Relaxed structures: R-3c Ga2O3(01-12) on Pcca BiGaO3(001)

1 cell of Ga2O3(01-12) on 1 of BiGaO3(001), with [2-1-10] along [010]; the film is strained by +3.2% and +1.8% in the plane and −2.3% along its normal. The learned potential PET-MAD placed the film on the substrate, for up to three pairs of terminations. DFT then relaxed up to 6 Å on each side of the interface, with the rest of the substrate held and the rest of the film rigid, and the same atoms of each slab alone.

The interface (8 Bi, 28 Ga and 54 O atoms), relaxed in r2SCAN+rVV10:
90
Lattice="5.1431 0 0 0 5.4134 0 0 0 50.4" pbc="T T F"
O 3.397 3.028 6.793
Bi 4.869 4.145 7.803
Ga 2.709 2.04 8.134
O 0.915 2.176 8.451
O 3.631 0.543 8.723
O 3.619 3.261 9.419
O 0.881 4.848 9.914
Bi 5.062 1.34 10.221
Ga 2.452 4.161 10.564
O 1.88 2.678 11.577
O 3.313 5.403 11.637
Ga 2.572 1.353 12.69
Bi 0 4.06 12.955
O 1.187 0.512 13.576
O 3.956 2.194 13.576
O 1.187 3.219 14.584
O 3.956 4.901 14.584
Bi 0 1.353 15.205
Ga 2.572 4.06 15.47
O 1.854 0 16.55
O 3.289 2.707 16.55
Ga 2.572 1.353 17.629
Bi 0 4.06 17.894
O 3.956 0.512 18.515
O 1.187 2.194 18.515
O 3.956 3.219 19.523
O 1.187 4.901 19.523
Bi 0 1.353 20.144
Ga 2.572 4.06 20.409
O 1.812 2.682 21.421
O 3.274 5.344 21.561
Ga 2.556 1.376 22.517
Bi 0.056 4.061 22.857
O 3.986 2.186 23.308
O 1.144 0.579 23.393
O 1.367 3.231 24.489
O 4.152 4.763 24.641
Bi 0.003 1.387 25.045
Ga 2.579 4.217 25.418
O 1.876 0.453 25.957
O 3.14 3.236 27.069
O 4.155 0.405 27.445
Ga 2.362 1.052 27.603
Ga 4.753 4.02 27.774
O 0.734 2.462 28.202
O 1.239 5.067 28.445
Ga 4.865 1.056 29.069
Ga 2.223 3.573 29.069
O 2.989 1.699 29.395
O 3.966 4.258 29.504
O 0.404 0.778 30.808
O 1.406 3.433 30.83
Ga 2.201 1.503 31.17
Ga 4.773 4.184 31.186
O 3.197 0.02 31.895
O 3.747 2.713 31.914
Ga 4.765 1.248 32.619
Ga 2.181 3.954 32.619
O 1.413 1.99 32.964
O 0.393 4.696 32.964
O 3.982 1.075 34.367
O 2.963 3.784 34.365
Ga 2.194 1.817 34.711
Ga 4.753 4.524 34.71
O 1.179 0.346 35.44
O 0.624 3.05 35.438
Ga 4.752 1.577 36.167
Ga 2.193 4.284 36.167
O 2.965 2.318 36.512
O 3.984 5.026 36.512
O 0.392 1.407 37.913
O 1.411 4.112 37.915
Ga 2.181 2.146 38.258
Ga 4.766 4.854 38.259
O 3.196 0.672 38.986
O 3.751 3.383 38.989
Ga 4.752 1.905 39.706
Ga 2.193 4.61 39.708
O 1.391 2.641 40.087
O 0.414 5.349 40.089
O 3.932 1.744 41.401
O 3.017 4.45 41.402
Ga 2.114 2.476 41.861
Ga 4.833 5.183 41.861
O 1.23 0.923 42.641
O 0.577 3.629 42.64
Ga 4.525 2.225 43.162
Ga 2.422 4.931 43.163
O 4.021 0.416 43.592
O 2.925 3.123 43.595

The strained slab of R-3c Ga2O3(01-12) alone (20 Ga and 30 O atoms), relaxed in r2SCAN+rVV10:
50
Lattice="5.1431 0 0 0 5.4134 0 0 0 30.24" pbc="T T F"
O 3.995 0.27 6.988
O 2.916 2.977 6.988
Ga 2.398 1.171 7.409
Ga 4.512 3.877 7.41
O 0.562 2.466 7.928
O 1.205 5.173 7.928
Ga 4.814 0.919 8.705
Ga 2.097 3.626 8.705
O 2.999 1.628 9.174
O 3.912 4.335 9.174
O 0.395 0.749 10.472
O 1.372 3.455 10.472
Ga 2.177 1.473 10.864
Ga 4.733 4.18 10.864
O 3.185 0.005 11.6
O 3.725 2.712 11.6
Ga 4.746 1.24 12.292
Ga 2.162 3.947 12.292
O 1.394 1.982 12.637
O 0.375 4.688 12.637
O 3.964 1.068 14.04
O 2.945 3.776 14.039
Ga 2.176 1.81 14.384
Ga 4.734 4.516 14.383
O 1.161 0.339 15.114
O 0.606 3.042 15.112
Ga 4.734 1.569 15.84
Ga 2.175 4.276 15.841
O 2.946 2.311 16.185
O 3.966 5.018 16.185
O 0.373 1.399 17.587
O 1.392 4.104 17.588
Ga 2.163 2.139 17.931
Ga 4.747 4.846 17.932
O 3.177 0.665 18.66
O 3.732 3.375 18.662
Ga 4.733 1.897 19.379
Ga 2.175 4.602 19.381
O 1.372 2.633 19.761
O 0.396 5.341 19.762
O 3.913 1.736 21.074
O 2.998 4.442 21.075
Ga 2.096 2.468 21.534
Ga 4.814 5.175 21.534
O 1.212 0.915 22.314
O 0.558 3.621 22.313
Ga 4.507 2.218 22.835
Ga 2.403 4.923 22.836
O 4.003 0.408 23.266
O 2.907 3.115 23.269
